Relaxed surfaces of Cu2MgIn2S5 (C2221)

Miller indices refer to the conventional cell with roughly a = 5.5 Å, b = 27.8 Å, c = 5.5 Å. A slab's termination, or an adsorbate's site, needn't be the most stable one. Unless it was free, the lattice is the bulk crystal's, which may come from another functional.

A (101) slab (24 Cu, 24 In, 12 Mg and 60 S atoms), relaxed in r2SCAN+rVV10:
120
Lattice="7.8261 0 0 0 27.757 0 0 0 24.3539" pbc="T T F"
S 2.892 8.376 7.061
S 6.623 13.798 7.052
S 2.888 19.278 7.085
S 7.037 19.334 7.07
S 3.235 25.198 7.064
S 7.064 2.859 7.164
S 6.792 8.354 7.201
S 2.987 13.743 7.161
S 6.84 25.076 7.202
S 2.854 2.797 7.296
Mg 0.994 7.214 7.686
Mg 4.775 7.187 7.691
In 4.98 18.268 7.69
Cu 4.877 12.723 7.845
In 0.817 12.784 7.779
Cu 1.035 18.267 7.774
Cu 4.948 24.038 7.82
In 1.218 24.175 7.77
Cu 0.969 1.741 7.94
In 5.041 1.859 7.885
Cu 6.915 14.928 9.001
Mg 2.956 20.751 9.014
Mg 6.958 20.802 8.996
Cu 2.892 9.414 9.072
S 0.88 16.456 9.094
S 4.943 22.187 9.093
Cu 2.928 26.232 9.064
Cu 6.786 3.933 9.156
S 4.675 10.972 9.212
In 3.01 15.168 9.171
S 4.948 5.421 9.34
In 6.789 9.694 9.264
S 5.124 16.44 9.309
S 1.062 22.242 9.27
In 6.788 26.414 9.279
S 1.103 27.701 9.25
In 2.812 4.143 9.362
S 0.755 5.485 9.359
S 1.101 10.943 9.38
S 4.713 27.742 9.436
S 6.952 13.756 11.023
Cu 4.953 17.975 11.028
S 3.065 19.321 11.03
S 6.808 19.37 11.02
S 2.871 24.964 11.03
S 2.898 8.28 11.12
In 1.005 17.935 11.093
S 6.728 2.723 11.159
Cu 1.002 12.396 11.171
In 4.856 12.416 11.227
Cu 1.004 23.602 11.16
In 4.918 23.551 11.18
In 0.963 1.33 11.321
Cu 4.844 1.38 11.275
Mg 4.855 6.84 11.337
S 2.814 13.829 11.275
S 6.966 24.954 11.296
S 2.998 2.76 11.429
Mg 0.914 6.889 11.354
S 6.783 8.326 11.357
S 4.816 16.638 12.925
In 6.851 15.208 13.033
Mg 2.959 20.719 13.017
Mg 6.9 20.768 13
S 1.031 22.205 12.997
S 0.848 11.076 13.058
Cu 2.97 15.259 13.079
In 2.958 26.294 13.127
S 5 27.707 13.079
In 2.896 9.672 13.174
Cu 6.81 9.724 13.194
S 1.086 16.602 13.195
S 4.916 22.158 13.234
Cu 6.812 26.275 13.182
Cu 2.861 4.097 13.326
In 6.809 4.057 13.261
S 4.749 5.443 13.324
S 1.006 5.491 13.334
S 4.943 11.086 13.324
S 0.862 27.634 13.331
S 3.101 13.864 14.918
S 2.69 2.562 15.045
In 5.002 18.021 14.992
S 2.866 19.299 15.013
S 7.059 19.363 14.995
S 6.713 24.821 14.973
S 6.752 8.364 15.084
In 1.026 12.536 15.075
S 6.711 13.823 15.104
In 1.025 23.572 15.09
S 3.139 24.851 15.142
In 4.804 1.289 15.183
Cu 1.028 17.812 15.197
S 6.933 2.578 15.26
Mg 4.858 6.873 15.34
S 2.87 8.308 15.26
Cu 4.886 12.353 15.29
Cu 4.922 23.293 15.282
Cu 0.899 1.05 15.353
Mg 0.856 6.923 15.358
Cu 6.845 15.619 16.414
Cu 2.866 10.159 16.534
In 2.773 15.738 16.469
Cu 2.937 26.602 16.509
Cu 6.779 4.388 16.58
In 6.596 10.296 16.584
In 6.997 26.663 16.575
In 2.834 4.39 16.664
Mg 3.039 21.066 16.663
Mg 6.82 21.093 16.668
S 4.96 16.675 17.058
S 0.973 11.198 17.152
S 0.75 16.738 17.19
S 1.022 22.232 17.153
S 4.827 27.622 17.193
S 4.926 5.399 17.269
S 0.777 5.456 17.284
S 4.579 11.319 17.29
S 4.922 22.254 17.293
S 1.191 27.677 17.302

A (041) slab (12 Cu, 12 In, 6 Mg and 30 S atoms), relaxed in r2SCAN+rVV10 with the first 22 atoms held:
60
Lattice="5.5424 0 0 -2.7712 17.7406 0 0 0 27.205" pbc="T T F"
S 1.39 10.529 11.39
Cu 0 12.362 11.492
S 1.226 14.299 11.716
Cu 0 16.236 11.939
S 4.161 0.328 12.042
In 2.771 2.354 12.398
S 4.224 4.342 12.664
Mg 2.771 6.287 12.798
S 4.089 8.317 13.03
Cu 2.771 10.207 13.208
S -1.39 12.051 13.302
In 2.771 14.086 13.651
S -1.226 16.02 13.877
In 0 0.213 14.103
S 1.382 2.248 14.452
Cu 0 4.092 14.546
S 1.318 5.982 14.724
Mg 0 8.012 14.956
S 1.453 9.957 15.091
In 0 11.945 15.356
S 1.39 13.97 15.713
Cu 0 15.804 15.815
S 1.432 10.941 7.117
S 1.374 14.655 7.757
Cu -0.014 9.633 7.954
S 4.32 0.932 8.078
Cu 0.411 12.653 8.108
S 4.277 4.801 8.474
In 0.379 16.684 8.654
Mg 3.047 2.842 8.76
S 4.043 8.521 9.019
In 2.638 10.609 9.214
Cu 3.106 6.404 9.369
S -1.252 12.485 9.583
In 2.802 14.414 9.773
Cu 5.381 0.687 10.098
S -1.505 16.562 10.186
S 1.301 2.506 10.399
Mg -0.058 4.577 10.515
S 1.422 6.51 10.793
In -0.012 8.527 11.035
S 1.262 17.733 16.048
Cu 2.701 1.857 16.308
S 4.045 3.767 16.3
In 2.803 5.919 16.724
S 4.261 7.851 16.993
Mg 2.708 9.744 17.231
S -1.475 11.793 17.349
S -1.479 15.456 17.572
Cu 2.614 13.614 17.662
In 0.361 3.679 17.846
In -2.741 17.581 18.051
S 1.629 1.695 18.322
Cu 0.483 7.659 18.374
S 1.411 5.662 18.76
Mg 0.251 11.408 18.993
In 0.413 15.322 19.121
S 1.464 9.429 19.228
S 1.542 13.298 19.663
S 1.333 17.355 19.963

A (111) slab (12 Cu, 12 In, 6 Mg and 30 S atoms), relaxed in r2SCAN+rVV10 with the first 20 atoms held:
60
Lattice="7.8261 0 0 1.9626 14.0157 0 0 0 25.4982" pbc="T T F"
Cu 0.987 1.772 11.045
In 4.9 1.768 11.045
S 2.834 3.145 11.122
S 6.967 3.113 11.351
Mg 4.9 7.283 11.822
Mg 8.813 7.279 11.822
S 6.859 8.72 11.93
S 2.941 8.694 12.115
Cu 4.9 12.79 12.598
In 8.813 12.794 12.599
S 1.094 0.152 12.679
S 4.781 0.121 12.902
In 2.938 4.205 13.364
Cu 6.851 4.227 13.367
S 0.888 5.581 13.56
S 4.988 5.582 13.556
Cu 2.938 9.789 14.151
In 6.851 9.811 14.154
S 4.779 11.175 14.235
S 8.923 11.144 14.454
S 3.168 3.859 7.196
S 6.841 3.746 7.314
In 1.184 2.707 7.821
Cu 4.918 2.663 7.796
S 2.938 9.39 8.043
S 6.841 9.474 7.958
Mg 4.959 8.173 8.33
Mg 8.731 8.184 8.351
In 5.021 13.06 8.464
S 5.045 0.685 8.787
S 1.024 0.595 9.043
Cu 2.913 4.641 9.328
Cu 8.869 13.616 9.317
In 6.795 4.825 9.533
S 1.081 6.14 9.652
S 4.732 6.164 9.662
Cu 6.787 10.181 10.133
In 2.987 10.398 10.302
S 8.673 11.666 10.381
S 5.074 11.68 10.608
S 6.745 2.507 14.9
In 0.993 1.124 14.987
Cu 4.898 1.087 14.989
S 3.075 2.492 15.152
Mg 1.003 6.653 15.792
Mg 4.835 6.682 15.788
S 2.905 8.135 15.758
S 6.839 8.058 15.918
In 5.065 12.393 16.504
Cu 8.797 12.201 16.598
Cu 2.931 4.074 16.725
S 7.077 13.697 16.68
In 6.819 4.013 16.823
S 2.868 13.536 16.799
S 1.076 4.967 17.539
S 4.766 5.016 17.546
Cu 6.836 9.667 17.474
In 2.79 9.832 17.537
S 4.971 10.606 18.256
S 8.566 10.711 18.323
